Relaxed surfaces of YPd5Te (P4/mmm)

Miller indices refer to the conventional cell with roughly a = 4.2 Å, c = 7.5 Å. A slab's termination, or an adsorbate's site, needn't be the most stable one. Unless it was free, the lattice is the bulk crystal's, which may come from another functional.

A (001) slab with H added as an adsorbate (HPd20Te4Y4), relaxed in RPBE with the first 15 atoms held:
29
Lattice="6.004 0 0 0 6.004 0 0 0 30.288" pbc="T T F"
Te 3.002 0 6.723
Pd 1.421 1.581 8.124
Pd 4.583 1.581 8.124
Pd 1.421 4.423 8.124
Pd 4.583 4.423 8.124
Y 0 0 10.097
Y 3.002 3.002 10.097
Pd 3.002 0 10.156
Pd 0 3.002 10.196
Pd 1.539 1.463 12.223
Pd 4.465 1.463 12.223
Pd 1.539 4.541 12.223
Pd 4.465 4.541 12.223
Te 0 3.002 13.755
Te 3.002 0 14.033
Pd 1.465 1.537 15.573
Pd 4.539 1.537 15.573
Pd 1.465 4.467 15.573
Pd 4.539 4.467 15.573
Pd 3.002 0 17.599
Pd 0 3.002 17.615
Y 0 0 17.669
Y 3.002 3.002 17.669
H 3.002 0 19.54
Pd 1.555 1.447 19.667
Pd 4.449 1.447 19.667
Pd 1.555 4.557 19.667
Pd 4.449 4.557 19.667
Te 0 3.002 21.153

A (001) slab with H added as an adsorbate (HPd20Te4Y4), relaxed in RPBE with the first 15 atoms held:
29
Lattice="6.004 0 0 0 6.004 0 0 0 30.288" pbc="T T F"
Te 3.002 0 6.723
Pd 1.421 1.581 8.124
Pd 4.583 1.581 8.124
Pd 1.421 4.423 8.124
Pd 4.583 4.423 8.124
Y 0 0 10.097
Y 3.002 3.002 10.097
Pd 3.002 0 10.156
Pd 0 3.002 10.196
Pd 1.539 1.463 12.223
Pd 4.465 1.463 12.223
Pd 1.539 4.541 12.223
Pd 4.465 4.541 12.223
Te 0 3.002 13.755
Te 3.002 0 14.033
Pd 1.456 1.528 15.572
Pd 4.539 1.535 15.575
Pd 1.456 4.476 15.572
Pd 4.539 4.469 15.575
Pd 3.007 0 17.644
Pd 5.996 3.002 17.613
Y 5.997 0 17.69
Y 2.983 3.002 17.651
Pd 1.538 1.44 19.67
Pd 1.538 4.564 19.67
Pd 4.426 1.481 19.753
Pd 4.426 4.523 19.753
H 3.467 3.002 19.948
Te 0.071 3.002 21.215

A (001) slab with S added as an adsorbate (Pd20STe4Y4), relaxed in RPBE with the first 15 atoms held:
29
Lattice="6.004 0 0 0 6.004 0 0 0 30.288" pbc="T T F"
Te 3.002 0 6.723
Pd 1.421 1.581 8.124
Pd 4.583 1.581 8.124
Pd 1.421 4.423 8.124
Pd 4.583 4.423 8.124
Y 0 0 10.097
Y 3.002 3.002 10.097
Pd 3.002 0 10.156
Pd 0 3.002 10.196
Pd 1.539 1.463 12.223
Pd 4.465 1.463 12.223
Pd 1.539 4.541 12.223
Pd 4.465 4.541 12.223
Te 0 3.002 13.755
Te 3.002 0 14.033
Pd 1.463 1.539 15.592
Pd 4.541 1.539 15.592
Pd 1.463 4.465 15.592
Pd 4.541 4.465 15.592
Pd 3.002 0 17.572
Y 0 0 17.656
Pd 0 3.002 17.671
Y 3.002 3.002 17.656
Pd 1.529 1.473 19.691
Pd 4.475 1.473 19.691
Pd 1.529 4.531 19.691
Pd 4.475 4.531 19.691
S 3.002 0 20.862
Te 0 3.002 21.254
